Relaxed point defects in Sn4ZrLuGaO13 (C2/m)

Each is one defect in a periodic cell, named by the atoms that it adds and removes. Nearby atoms may have rearranged, and its site needn't be the most stable one. Unless it was free, the lattice is the bulk crystal's, which may come from another functional.

O in place of one Lu atom (Ga6Lu5O79Sn24Zr6, charge +1), loosely relaxed in r2SCAN:
120
Lattice="0 -9.6457 0 -3.5717 -4.8229 -12.3553 12.915 -4.8229 0.0532" pbc="T T T"
Sn -3.552 -11.252 -12.34
Sn -3.551 -8.038 -12.339
Sn -3.559 -4.823 -12.329
O 0.489 -12.862 -11.939
O 0.512 -9.646 -11.942
O 0.489 -6.429 -11.938
O 7.388 -16.074 -11.463
O 7.389 -12.864 -11.464
O 7.409 -9.646 -11.432
O -2.995 -12.845 -11.165
O -3.037 -9.646 -11.181
O -2.994 -6.446 -11.165
Ga 0.715 -14.468 -11.004
Ga 0.748 -11.246 -11.003
Ga 0.748 -8.046 -11.003
Sn 6.236 -14.469 -10.87
Sn 6.243 -11.26 -10.863
Sn 6.243 -8.033 -10.863
O 2.474 -14.47 -10.353
O 2.519 -11.254 -10.37
O 2.519 -8.041 -10.369
O 5.012 -16.074 -10.334
O 5.011 -12.864 -10.334
O 5.04 -9.646 -10.322
O -0.417 -11.358 -9.603
O -0.417 -7.931 -9.603
O -0.575 -4.821 -9.64
Sn 3.261 -12.863 -9.232
Lu -2.059 -12.763 -9.243
Sn 3.282 -9.647 -9.237
Lu -2.059 -6.525 -9.242
Sn 3.261 -6.431 -9.232
O 7.05 -14.468 -8.966
O 7.153 -11.3 -9
O 7.152 -7.991 -9
O 10.33 -14.466 -8.876
O 9.668 -15.623 -8.573
O 9.67 -13.308 -8.569
O 9.628 -9.644 -8.63
O 1.533 -12.882 -8.172
O 1.532 -9.647 -8.203
O 1.533 -6.412 -8.17
O 3.961 -14.47 -8.113
O 3.963 -11.257 -8.121
O 3.963 -8.037 -8.121
Zr 7.809 -9.645 -7.838
Zr 7.532 -16.057 -7.697
Zr 7.533 -12.879 -7.697
Sn 0.301 -11.243 -7.655
Sn 0.3 -8.051 -7.655
Sn 0.296 -4.824 -7.592
O -0.942 -12.857 -7.328
O -0.948 -9.647 -7.253
O -0.942 -6.436 -7.328
O 5.831 -12.871 -6.684
O 5.911 -9.646 -6.717
O 5.831 -6.422 -6.685
O 8.358 -11.311 -6.645
O 8.361 -7.978 -6.647
O 8.195 -14.468 -6.543
Sn 4.644 -11.22 -6.16
Sn 4.643 -8.073 -6.159
Sn 4.563 -4.825 -6.125
O 1.081 -11.255 -5.761
O 1.08 -8.042 -5.761
O 1.101 -4.825 -5.733
O 3.466 -12.832 -5.624
O 3.464 -9.648 -5.63
O 3.466 -6.463 -5.623
O 10.275 -12.869 -4.96
O 10.285 -9.646 -4.971
O 10.276 -6.422 -4.959
Sn 9.041 -14.469 -4.679
Sn 9.051 -11.258 -4.708
Sn 9.053 -8.034 -4.709
Zr 1.603 -9.648 -4.541
Zr 1.615 -6.44 -4.518
Zr 1.615 -3.21 -4.517
O 5.407 -11.253 -4.224
O 7.815 -9.646 -4.183
O 5.407 -8.04 -4.224
O 5.397 -4.824 -4.223
O 7.809 -12.853 -4.147
O 7.809 -6.439 -4.147
O -0.216 -9.649 -3.693
O -0.217 -6.432 -3.693
O -0.216 -3.219 -3.69
O 2.292 -11.248 -3.335
O 2.291 -8.048 -3.335
O 2.306 -4.826 -3.337
Sn 6.059 -12.859 -3.098
Lu 11.48 -12.865 -3.056
Sn 6.07 -9.646 -3.107
Lu 11.471 -9.649 -3.066
Sn 6.059 -6.434 -3.099
Lu 11.479 -6.432 -3.054
O 9.853 -14.469 -2.671
O 9.856 -11.251 -2.684
O 9.856 -8.042 -2.683
O 6.865 -11.248 -1.987
O 4.354 -9.647 -1.97
O 6.865 -8.043 -1.987
O 4.352 -6.433 -1.965
O 6.86 -4.823 -1.988
O 4.352 -3.215 -1.965
Sn 3.117 -11.252 -1.462
Sn 3.117 -8.042 -1.462
Sn 3.113 -4.824 -1.453
Ga 8.599 -11.252 -1.31
Ga 8.599 -8.035 -1.309
Ga 8.592 -4.82 -1.303
O 12.318 -12.861 -1.065
O 12.332 -9.645 -1.084
O 12.318 -6.429 -1.064
O 1.95 -6.435 -0.857
O 1.95 -3.212 -0.857
O 1.951 -9.646 -0.834
O 8.856 -12.86 -0.384
O 8.853 -9.644 -0.389
O 8.856 -6.427 -0.383

O in place of one Lu atom (Ga6Lu5O79Sn24Zr6, charge -1), loosely relaxed in r2SCAN:
120
Lattice="0 -9.6457 0 -3.5717 -4.8229 -12.3553 12.915 -4.8229 0.0532" pbc="T T T"
Sn -3.563 -8.083 -12.348
Sn 9.357 -16.047 -12.22
O 0.471 -12.856 -11.951
O 0.505 -9.639 -11.967
O 0.494 -6.418 -11.979
O 7.365 -12.867 -11.489
O 7.371 -16.098 -11.426
O 7.398 -9.659 -11.435
O -2.89 -12.904 -11.266
O -2.994 -9.619 -11.204
O -2.984 -6.451 -11.204
Ga 0.706 -14.466 -11.016
Ga 0.706 -11.238 -11.013
Ga 0.751 -8.032 -11.044
Sn 6.243 -14.468 -10.848
Sn 6.247 -11.272 -10.84
Sn 6.217 -8.059 -10.849
O 4.991 -16.074 -10.359
O 2.467 -14.46 -10.372
O 4.98 -12.861 -10.37
O 2.474 -11.24 -10.365
O 4.983 -9.679 -10.371
O 2.508 -8.035 -10.375
O -0.443 -11.326 -9.603
O -0.369 -7.879 -9.622
O -0.538 -4.834 -9.638
Lu -2.157 -12.731 -9.258
Lu -2.076 -6.535 -9.268
Sn 3.262 -12.856 -9.245
Sn 3.256 -9.647 -9.239
Sn 3.283 -6.418 -9.24
O 7.031 -14.399 -8.965
O 7.166 -11.348 -8.995
O 6.939 -8.131 -8.954
O 9.293 -16.193 -8.846
O 9.605 -9.685 -8.63
O 1.535 -12.844 -8.178
O 1.468 -9.621 -8.193
O -2.275 -9.447 -8.168
O 1.578 -6.35 -8.163
O 3.965 -14.45 -8.139
O 9.901 -13.025 -8.059
O 3.935 -11.249 -8.127
O 3.905 -8.05 -8.123
Zr 7.707 -16.108 -7.858
Zr 7.779 -9.663 -7.824
Zr 7.686 -12.924 -7.677
Sn 0.269 -11.225 -7.69
Sn 0.345 -7.939 -7.693
Sn 0.284 -4.767 -7.636
O -0.959 -12.808 -7.332
O -0.912 -6.369 -7.333
O -1.07 -9.457 -7.207
O 5.889 -12.871 -6.674
O 5.885 -9.674 -6.704
O 5.824 -6.442 -6.711
O 8.27 -11.274 -6.565
O 8.243 -8.063 -6.571
O 8.196 -14.542 -6.526
Sn 4.681 -11.246 -6.165
Sn 4.691 -8.053 -6.179
Sn 4.659 -4.846 -6.166
O 1.043 -11.214 -5.803
O 1.081 -8.038 -5.794
O 1.095 -4.803 -5.768
O 3.494 -12.857 -5.65
O 3.484 -9.646 -5.636
O 3.471 -6.448 -5.623
O 10.272 -9.653 -4.983
O 10.278 -6.439 -4.97
O 10.272 -12.877 -4.941
Sn 9.039 -14.486 -4.688
Sn 9.049 -11.261 -4.691
Sn 9.033 -8.046 -4.716
Zr 1.632 -9.626 -4.566
Zr 1.637 -6.417 -4.563
Zr 1.635 -3.195 -4.577
O 5.41 -11.259 -4.201
O 5.42 -8.048 -4.208
O 5.412 -4.831 -4.208
O 7.824 -12.869 -4.112
O 7.834 -9.659 -4.095
O 7.837 -6.445 -4.075
O -0.193 -9.644 -3.698
O -0.205 -6.443 -3.744
O -0.19 -3.205 -3.729
O 2.316 -11.243 -3.391
O 2.294 -8.03 -3.364
O 2.299 -4.805 -3.372
Sn 6.069 -12.869 -3.09
Sn 6.073 -9.65 -3.084
Lu 11.501 -9.647 -3.1
Sn 6.065 -6.44 -3.086
Lu 11.489 -6.434 -3.076
Lu 11.496 -12.858 -3.047
O 9.872 -14.475 -2.674
O 9.87 -11.255 -2.682
O 9.874 -8.048 -2.693
O 6.864 -11.263 -1.956
O 4.346 -9.638 -1.98
O 6.864 -8.046 -1.95
O 4.344 -6.432 -1.976
O 6.86 -4.829 -1.958
O 4.353 -3.219 -1.976
Sn 3.111 -11.253 -1.501
Sn 3.092 -8.036 -1.475
Sn 3.095 -4.821 -1.478
Ga 8.618 -11.258 -1.307
Ga 8.625 -8.046 -1.313
Ga 8.609 -4.836 -1.307
O 12.283 -12.844 -1.053
O 12.267 -9.674 -1.117
O 12.305 -6.452 -1.086
O 1.935 -9.661 -0.912
O 1.94 -6.427 -0.897
O 1.944 -3.203 -0.917
O 8.857 -12.871 -0.386
O 8.86 -9.654 -0.384
O 8.872 -6.439 -0.39
Sn 0.001 -0.015 -0.006

O in place of one Lu atom (Ga6Lu5O79Sn24Zr6, charge -3), loosely relaxed in r2SCAN:
120
Lattice="0 -9.6457 0 -3.5717 -4.8229 -12.3553 12.915 -4.8229 0.0532" pbc="T T T"
Sn 9.341 -16.057 -12.253
Sn 9.341 -12.912 -12.286
Sn 9.337 -9.659 -12.278
O 0.516 -6.411 -12.058
O 0.443 -12.866 -11.979
O 0.528 -9.655 -11.966
O 7.364 -12.869 -11.464
O 7.365 -16.093 -11.438
O 7.382 -9.652 -11.448
O -2.969 -12.881 -11.209
O -3.002 -9.65 -11.237
O -2.998 -6.458 -11.207
Ga 0.86 -8.009 -11.113
Ga 0.673 -14.483 -11.032
Ga 0.713 -11.269 -11.004
Sn 6.235 -11.267 -10.85
Sn 6.228 -14.476 -10.841
Sn 6.211 -8.045 -10.839
O 2.619 -8.034 -10.481
O 4.977 -16.073 -10.37
O 2.454 -14.488 -10.399
O 4.972 -12.867 -10.396
O 2.508 -11.283 -10.434
O 4.988 -9.672 -10.394
O -0.176 -7.736 -9.686
O -0.429 -11.356 -9.594
O -0.541 -4.839 -9.641
Sn 3.255 -12.88 -9.269
Sn 3.264 -9.658 -9.279
Lu -2.056 -6.6 -9.268
Lu -2.13 -12.758 -9.209
Sn 3.247 -6.439 -9.236
O 6.993 -14.437 -8.964
O 7.048 -11.268 -8.982
O 7.01 -8.07 -8.977
O 9.581 -9.696 -8.606
O -2.091 -8.643 -8.591
O 9.482 -16.128 -8.524
O 1.493 -9.648 -8.351
O 9.505 -12.935 -8.269
O 3.968 -14.469 -8.154
O 1.546 -12.898 -8.216
O 3.938 -8.061 -8.154
O 3.924 -11.27 -8.148
O 1.576 -6.411 -8.13
Zr 7.751 -16.057 -7.823
Zr 7.772 -9.639 -7.808
Zr 7.64 -12.862 -7.722
Sn 0.309 -11.27 -7.668
Sn 0.193 -8.067 -7.685
Sn 0.325 -4.835 -7.609
O -0.913 -12.877 -7.318
O -0.929 -6.393 -7.313
O 5.836 -12.858 -6.681
O 5.841 -9.672 -6.702
O 5.837 -6.461 -6.697
O -0.363 -9.695 -6.598
O 8.102 -14.485 -6.469
O 8.157 -11.229 -6.5
O 8.181 -8.063 -6.519
Sn 4.629 -11.251 -6.167
Sn 4.663 -8.057 -6.183
Sn 4.687 -4.852 -6.173
O 1.298 -11.45 -5.86
O 1.21 -7.872 -5.859
O 3.435 -9.644 -5.663
O 1.113 -4.818 -5.722
O 3.538 -12.904 -5.571
O 3.52 -6.431 -5.577
O 10.253 -12.863 -4.952
O 10.245 -9.65 -4.981
O 10.25 -6.442 -4.954
Zr 1.397 -9.652 -4.887
Sn 9.026 -14.476 -4.693
Sn 9.021 -11.257 -4.686
Sn 9.011 -8.045 -4.694
Zr 1.674 -6.448 -4.522
Zr 1.69 -3.23 -4.492
O 5.408 -11.255 -4.198
O 5.422 -8.053 -4.203
O 5.445 -4.835 -4.2
O 7.835 -12.863 -4.035
O 7.836 -9.653 -4.029
O 7.842 -6.441 -4.018
O -0.239 -9.656 -3.712
O -0.207 -6.456 -3.726
O -0.197 -3.199 -3.717
O 2.245 -11.186 -3.404
O 2.228 -8.114 -3.399
O 2.335 -4.844 -3.31
Sn 6.05 -12.867 -3.081
Lu 11.484 -12.86 -3.052
Sn 6.049 -9.652 -3.075
Lu 11.509 -9.652 -3.133
Sn 6.049 -6.444 -3.074
Lu 11.475 -6.446 -3.06
O 9.863 -14.472 -2.669
O 9.867 -11.253 -2.68
O 9.869 -8.056 -2.683
O 4.323 -9.639 -1.994
O 4.324 -6.451 -1.983
O 4.328 -3.221 -1.985
O 6.842 -11.261 -1.931
O 6.843 -8.048 -1.925
O 6.831 -4.828 -1.919
Sn 3.062 -11.242 -1.547
Sn 3.049 -8.058 -1.531
Sn 3.096 -4.835 -1.433
Ga 8.606 -11.257 -1.314
Ga 8.61 -8.051 -1.317
Ga 8.594 -4.83 -1.312
O 12.286 -12.86 -1.062
O 12.233 -9.667 -1.129
O 12.282 -6.449 -1.069
O 1.918 -9.659 -0.864
O 1.921 -6.447 -0.903
O 1.922 -3.21 -0.926
O 8.864 -12.867 -0.394
O 8.856 -9.655 -0.388
O 8.872 -6.439 -0.401

O in place of one Lu atom (Ga6Lu5O79Sn24Zr6, charge -5), loosely relaxed in r2SCAN:
120
Lattice="0 -9.6457 0 -3.5717 -4.8229 -12.3553 12.915 -4.8229 0.0532" pbc="T T T"
Sn 9.345 -9.664 -12.262
Sn 9.332 -16.06 -12.229
Sn 9.35 -12.889 -12.169
O 0.399 -12.981 -11.931
O 0.51 -9.69 -11.937
O 7.309 -12.884 -11.45
O 7.331 -16.099 -11.435
O 7.355 -9.663 -11.432
Ga 0.87 -7.97 -11.269
O -2.983 -12.877 -11.191
O -2.957 -9.677 -11.222
O -2.927 -6.404 -11.216
Ga 0.661 -11.366 -10.985
Ga 0.538 -14.784 -10.922
Sn 6.171 -14.498 -10.824
Sn 6.189 -11.274 -10.824
Sn 6.176 -8.059 -10.825
O 2.569 -8.075 -10.468
O 4.914 -16.103 -10.382
O 4.906 -12.889 -10.407
O 2.463 -11.314 -10.426
O 4.918 -9.673 -10.431
O 2.375 -14.538 -10.345
O -0.069 -6.913 -10.186
O -0.454 -11.354 -9.564
O -0.588 -4.627 -9.52
Sn 3.186 -12.914 -9.262
Sn 3.208 -9.68 -9.274
Lu -2.159 -12.747 -9.171
Lu -2.04 -6.724 -9.189
Sn 3.165 -6.47 -9.221
O 9.107 -12.694 -9.034
O 6.984 -8.082 -8.97
O 6.878 -14.521 -8.939
O 6.835 -11.192 -8.918
O 9.439 -16.074 -8.576
O 9.552 -9.688 -8.604
O -1.288 -8.64 -8.614
O 1.453 -9.611 -8.322
O 1.518 -12.866 -8.158
O 3.875 -11.281 -8.151
O 3.92 -14.498 -8.146
O 3.917 -8.077 -8.148
O 1.525 -6.426 -8.061
Zr 7.708 -12.888 -7.861
Zr 7.739 -16.082 -7.818
Zr 7.764 -9.678 -7.82
Sn 0.261 -11.204 -7.633
Sn 0.265 -4.776 -7.572
Sn 0.169 -8.031 -7.512
O -0.959 -12.784 -7.228
O -0.972 -6.295 -7.203
O 5.815 -12.854 -6.717
O 5.849 -9.671 -6.661
O 5.842 -6.47 -6.685
O 8.215 -14.46 -6.532
O 8.254 -11.289 -6.549
O 8.201 -8.073 -6.521
O -0.229 -9.73 -6.33
Sn 4.7 -14.492 -6.198
Sn 4.628 -11.269 -6.191
Sn 4.652 -8.065 -6.179
O 1.379 -11.477 -5.865
O 1.256 -7.865 -5.789
O 1.113 -4.835 -5.691
O 3.441 -9.654 -5.646
O 3.557 -12.928 -5.531
O 3.539 -6.425 -5.549
O 10.272 -9.652 -4.954
O 10.293 -12.877 -4.941
O 10.271 -6.447 -4.933
Zr 1.406 -9.688 -4.843
Sn 9.045 -14.481 -4.71
Sn 9.051 -11.27 -4.711
Sn 9.032 -8.051 -4.696
Zr 1.706 -6.456 -4.466
Zr 1.69 -3.244 -4.51
O 5.427 -11.27 -4.22
O 5.46 -8.046 -4.226
O 5.49 -4.856 -4.228
O 7.86 -12.874 -4.057
O 7.851 -9.669 -4.06
O 7.855 -6.442 -4.036
O -0.197 -6.455 -3.683
O -0.205 -3.201 -3.71
O -0.197 -9.668 -3.587
O 2.239 -11.217 -3.398
O 2.235 -8.099 -3.348
O 2.319 -4.841 -3.276
Sn 6.061 -12.882 -3.115
Sn 6.06 -9.662 -3.109
Lu 11.523 -9.652 -3.088
Sn 6.056 -6.453 -3.082
Lu 11.501 -12.869 -3.036
Lu 11.488 -6.452 -3.021
O 9.868 -14.478 -2.667
O 9.879 -11.261 -2.679
O 9.867 -8.065 -2.671
O 4.302 -9.608 -2.132
O 4.321 -3.292 -2.071
O 6.861 -11.277 -1.975
O 4.341 -6.46 -1.965
O 6.856 -8.061 -1.944
O 6.843 -4.836 -1.93
Sn 3.102 -11.252 -1.591
Sn 3.074 -8.084 -1.478
Sn 3.089 -4.851 -1.409
Ga 8.607 -11.272 -1.328
Ga 8.61 -8.064 -1.307
Ga 8.6 -4.842 -1.313
O 12.237 -9.641 -1.077
O 12.267 -12.861 -1.034
O 12.249 -6.474 -1.021
O 1.928 -9.69 -0.869
O 1.919 -6.465 -0.889
O 1.961 -3.206 -0.874
O 8.859 -12.877 -0.404
O 8.834 -9.675 -0.393
O 8.854 -6.45 -0.399
O 4.417 -11.216 -0.04

O in place of one Lu atom (Ga6Lu5O79Sn24Zr6, charge -2, atomic moments summing to 0.9 μB), loosely relaxed in r2SCAN:
120
Lattice="0 -9.6457 0 -3.5717 -4.8229 -12.3553 12.915 -4.8229 0.0532" pbc="T T T"
Sn -3.555 -11.222 -12.302
Sn -3.551 -8.074 -12.337
O 0.492 -12.869 -11.962
O 0.517 -9.656 -11.953
O 0.487 -6.434 -11.959
O 7.383 -16.091 -11.418
O 7.387 -12.873 -11.436
O 7.4 -9.665 -11.437
O -2.916 -6.415 -11.263
O -2.945 -12.874 -11.223
O -2.963 -9.637 -11.225
Ga 0.716 -14.471 -11.014
Ga 0.734 -11.259 -10.994
Ga 0.753 -8.052 -11.009
Sn 6.229 -14.48 -10.833
Sn 6.237 -11.275 -10.838
Sn 6.228 -8.056 -10.846
O 4.974 -16.092 -10.379
O 2.475 -14.481 -10.37
O 4.971 -12.874 -10.381
O 2.517 -11.271 -10.396
O 4.99 -9.671 -10.386
O 2.529 -8.045 -10.403
O -0.413 -11.378 -9.608
O -0.396 -7.933 -9.619
O -0.526 -4.831 -9.644
Lu -2.02 -6.501 -9.303
O 9.27 -12.952 -9.207
Sn 3.254 -12.872 -9.233
Lu -2.143 -12.698 -9.216
Sn 3.274 -9.661 -9.248
Sn 3.262 -6.446 -9.229
O 7.042 -11.296 -8.956
O 7.018 -8.098 -8.975
O 6.939 -14.471 -8.925
O 9.455 -16.056 -8.591
O 9.6 -9.684 -8.633
O 1.537 -12.868 -8.173
O 1.539 -9.653 -8.239
O 1.542 -6.433 -8.176
O 3.951 -14.478 -8.128
O 3.962 -11.269 -8.133
O 3.96 -8.057 -8.136
O 9.857 -12.936 -7.959
Zr 7.745 -16.103 -7.828
Zr 7.782 -9.669 -7.819
Zr 7.63 -12.92 -7.708
Sn 0.244 -11.217 -7.648
Sn 0.256 -8.074 -7.647
Sn 0.312 -4.818 -7.625
O -0.931 -12.874 -7.32
O -0.916 -6.409 -7.334
O -0.844 -9.642 -7.1
O 5.859 -12.874 -6.685
O 5.888 -9.674 -6.694
O 5.856 -6.452 -6.665
O 8.146 -14.497 -6.5
O 8.226 -11.286 -6.548
O 8.23 -8.085 -6.548
Sn 4.678 -11.254 -6.169
Sn 4.702 -8.057 -6.175
Sn 4.677 -4.86 -6.164
O 1.16 -11.291 -5.777
O 1.158 -8.021 -5.774
O 1.125 -4.829 -5.75
O 3.521 -12.88 -5.621
O 3.504 -9.651 -5.629
O 3.496 -6.455 -5.611
O 10.276 -12.875 -4.959
O 10.271 -9.667 -4.976
O 10.277 -6.456 -4.962
Sn 9.053 -14.49 -4.699
Sn 9.04 -11.272 -4.693
Sn 9.037 -8.058 -4.705
Zr 1.627 -9.655 -4.605
Zr 1.672 -3.223 -4.551
Zr 1.668 -6.443 -4.548
O 5.429 -11.27 -4.2
O 5.427 -8.058 -4.193
O 5.431 -4.837 -4.198
O 7.844 -12.879 -4.072
O 7.843 -9.668 -4.073
O 7.851 -6.451 -4.062
O -0.183 -9.66 -3.701
O -0.187 -6.451 -3.73
O -0.176 -3.225 -3.721
O 2.329 -11.249 -3.363
O 2.32 -8.064 -3.357
O 2.337 -4.833 -3.342
Sn 6.075 -12.878 -3.077
Lu 11.514 -12.871 -3.073
Sn 6.075 -9.662 -3.078
Lu 11.513 -9.66 -3.103
Lu 11.513 -6.451 -3.083
Sn 6.076 -6.448 -3.082
O 9.891 -14.484 -2.681
O 9.882 -11.267 -2.683
O 9.885 -8.058 -2.689
O 4.365 -9.656 -1.958
O 4.365 -6.441 -1.963
O 4.366 -3.225 -1.957
O 6.872 -11.269 -1.942
O 6.873 -8.055 -1.941
O 6.872 -4.839 -1.942
Sn 3.112 -11.259 -1.482
Sn 3.112 -8.046 -1.479
Sn 3.114 -4.834 -1.454
Ga 8.629 -11.266 -1.311
Ga 8.631 -8.054 -1.314
Ga 8.628 -4.842 -1.316
O 12.294 -12.843 -1.068
O 12.266 -9.66 -1.113
O 12.291 -6.453 -1.078
O 1.943 -9.649 -0.9
O 1.95 -6.443 -0.894
O 1.95 -3.217 -0.91
O 8.886 -12.878 -0.397
O 8.878 -9.661 -0.389
O 8.888 -6.447 -0.396
Sn 0.007 -9.644 -0.006

O in place of one Lu atom (Ga6Lu5O79Sn24Zr6, charge -4, atomic moments summing to 0.9 μB), loosely relaxed in r2SCAN:
120
Lattice="0 -9.6457 0 -3.5717 -4.8229 -12.3553 12.915 -4.8229 0.0532" pbc="T T T"
O 0.775 -16.016 -12.31
Sn 9.331 -9.658 -12.271
Sn 9.328 -16.054 -12.241
Sn 9.347 -12.898 -12.211
O 0.414 -12.952 -11.934
O 0.514 -9.687 -11.942
O 7.34 -16.099 -11.444
O 7.337 -12.881 -11.435
O 7.356 -9.662 -11.449
Ga 0.877 -7.984 -11.258
O -2.994 -12.872 -11.192
O -2.983 -9.669 -11.217
O -2.989 -6.414 -11.203
Ga 0.576 -14.674 -10.958
Ga 0.679 -11.338 -10.983
Sn 6.191 -14.495 -10.83
Sn 6.201 -11.276 -10.833
Sn 6.192 -8.056 -10.832
O 2.568 -8.072 -10.457
O 4.933 -16.099 -10.385
O 4.924 -12.889 -10.403
O 2.473 -11.306 -10.415
O 4.942 -9.673 -10.42
O 2.389 -14.531 -10.347
O -0.12 -7.033 -10.123
O -0.442 -11.354 -9.561
O -0.58 -4.66 -9.555
Sn 3.21 -12.908 -9.255
Sn 3.242 -9.679 -9.271
Lu -2.161 -12.73 -9.182
Lu -2.085 -6.625 -9.223
Sn 3.204 -6.463 -9.231
O -1.031 -8.6 -8.991
O 7.007 -8.076 -8.977
O 6.915 -14.512 -8.949
O 6.903 -11.217 -8.943
O 9.272 -12.756 -8.783
O 9.562 -9.665 -8.59
O 9.486 -16.062 -8.489
O 1.504 -9.631 -8.287
O 1.527 -12.888 -8.163
O 3.931 -14.497 -8.143
O 3.898 -11.285 -8.148
O 3.926 -8.069 -8.147
O 1.547 -6.435 -8.082
Zr 7.742 -16.082 -7.809
Zr 7.7 -12.895 -7.824
Zr 7.755 -9.677 -7.807
Sn 0.281 -11.24 -7.64
Sn 0.26 -8.036 -7.563
Sn 0.271 -4.806 -7.583
O -0.947 -12.83 -7.252
O -0.95 -6.386 -7.265
O 5.811 -12.855 -6.687
O 5.837 -9.669 -6.674
O 5.839 -6.465 -6.679
O 8.165 -14.468 -6.5
O 8.202 -11.27 -6.522
O -0.333 -9.69 -6.484
O 8.178 -8.078 -6.513
Sn 4.627 -11.266 -6.175
Sn 4.652 -8.061 -6.171
Sn 4.691 -4.846 -6.18
O 1.308 -11.455 -5.849
O 1.251 -7.878 -5.788
O 1.095 -4.846 -5.701
O 3.433 -9.655 -5.643
O 3.523 -6.427 -5.55
O 3.524 -12.918 -5.548
O 10.256 -9.661 -4.965
O 10.267 -12.878 -4.947
O 10.257 -6.451 -4.937
Zr 1.399 -9.679 -4.842
Sn 9.027 -14.487 -4.696
Sn 9.026 -11.271 -4.698
Sn 9.018 -8.056 -4.694
Zr 1.698 -6.454 -4.458
Zr 1.673 -3.247 -4.509
O 5.41 -11.269 -4.201
O 5.439 -8.051 -4.212
O 5.458 -4.849 -4.205
O 7.847 -12.877 -4.034
O 7.84 -9.667 -4.039
O 7.842 -6.448 -4.022
O -0.23 -9.669 -3.651
O -0.207 -6.46 -3.698
O -0.214 -3.208 -3.717
O 2.226 -11.212 -3.4
O 2.218 -8.114 -3.35
O 2.312 -4.834 -3.279
Sn 6.052 -12.88 -3.093
Sn 6.05 -9.661 -3.092
Lu 11.506 -9.658 -3.101
Sn 6.046 -6.452 -3.073
Lu 11.482 -12.869 -3.043
Lu 11.473 -6.457 -3.03
O 9.861 -14.482 -2.663
O 9.868 -11.263 -2.677
O 9.861 -8.067 -2.673
O 4.293 -9.615 -2.097
O 6.846 -11.273 -1.951
O 4.323 -6.458 -1.968
O 4.321 -3.268 -2.022
O 6.841 -8.059 -1.93
O 6.832 -4.839 -1.917
Sn 3.084 -11.246 -1.58
Sn 3.062 -8.076 -1.484
Sn 3.085 -4.846 -1.411
Ga 8.6 -11.271 -1.319
Ga 8.6 -8.065 -1.31
Ga 8.592 -4.844 -1.307
O 12.275 -12.859 -1.05
O 12.239 -9.646 -1.099
O 12.266 -6.468 -1.043
O 1.923 -9.683 -0.852
O 1.916 -6.459 -0.885
O 1.953 -3.202 -0.871
O 8.856 -12.878 -0.398
O 8.843 -9.671 -0.39
O 8.857 -6.454 -0.397
